Relaxed point defects in AcRa3Zr2Hf2O12 (Pn-3m)

Each is one defect in a periodic cell, named by the atoms that it adds and removes. Nearby atoms may have rearranged, and its site needn't be the most stable one. Unless it was free, the lattice is the bulk crystal's, which may come from another functional.

One O vacancy (Ac4Hf8O47Ra12Zr8), relaxed in r2SCAN:
79
Lattice="8.4345 8.4345 0 8.4345 0 8.4345 -16.869 -16.869 -16.869" pbc="T T T"
Zr -16.866 -16.866 -16.867
Ac -14.748 -14.748 -14.762
Ra -10.55 -10.55 -14.76
O -12.682 -12.682 -14.748
O -12.698 -14.748 -12.704
Hf -12.65 -12.65 -12.652
O -6.35 -8.39 -12.71
O -10.553 -12.602 -12.589
O -8.479 -10.527 -12.613
Hf -8.432 -8.432 -12.645
O -8.493 -8.493 -10.564
O -4.178 -4.178 -10.555
Ra -10.541 -14.76 -10.543
O -8.473 -12.605 -10.53
Ac -10.542 -10.542 -10.542
Ra -6.324 -10.543 -10.543
O -4.169 -8.473 -10.532
Ra -6.324 -6.324 -10.544
O -8.483 -10.557 -8.483
O -4.167 -10.529 -8.496
O -2.118 -8.479 -8.471
O -2.096 -4.166 -8.495
Hf -8.434 -12.652 -8.433
O -6.337 -12.699 -8.382
O -6.314 -8.388 -8.395
Hf -4.217 -8.433 -8.435
O -4.269 -6.337 -8.385
O 0.044 -6.322 -8.377
Zr -4.217 -4.217 -8.434
Zr 0 0 -8.432
O -4.28 -8.389 -6.338
Ra -2.112 -6.324 -6.325
O -4.259 -4.259 -6.314
O 0.039 -4.259 -6.338
Ra -2.109 -2.109 -6.325
Ra 2.107 -2.108 -6.326
O 0.053 0.053 -6.315
Ac 2.106 2.106 -6.323
O 0.044 -6.35 -4.276
O 2.121 -4.264 -4.269
O 2.096 0.047 -4.259
O 4.165 2.121 -4.268
O -2.092 -8.479 -4.178
Hf -4.216 -4.216 -4.217
O -2.121 -4.168 -4.159
Zr 0 -4.217 -4.218
O -0.048 -2.099 -4.173
O 4.267 -2.119 -4.154
Hf -0.001 -0.001 -4.218
Zr 4.217 0.001 -4.216
Ra -2.109 -6.324 -2.109
O -0.039 -4.169 -2.097
Ac -2.1 -2.1 -2.105
Ra 2.109 -2.107 -2.108
O -0.061 -0.061 -2.12
O 4.264 -0.038 -2.096
Ra 2.108 2.108 -2.108
O 4.255 4.255 -2.12
O 4.268 -2.096 -0.06
O 6.34 4.267 -0.062
O 0.046 -6.314 0.039
O 2.097 -4.269 0.05
Hf 0.002 -4.217 0
Hf 4.217 0 0.001
O 6.312 -0.048 -0.048
Zr 4.22 4.22 0
O 8.39 6.316 -0.037
O 2.112 0.044 0.058
O 4.17 2.097 0.053
Ra 2.11 -2.112 2.109
O 4.176 0.039 2.097
Ra 6.327 2.107 2.109
O 8.48 4.155 2.096
Zr 4.218 0 4.216
O 8.481 2.096 4.175
Zr 8.436 4.217 4.218
O 10.556 4.165 4.167
O 6.336 -0.048 4.261
O 12.701 6.314 4.276
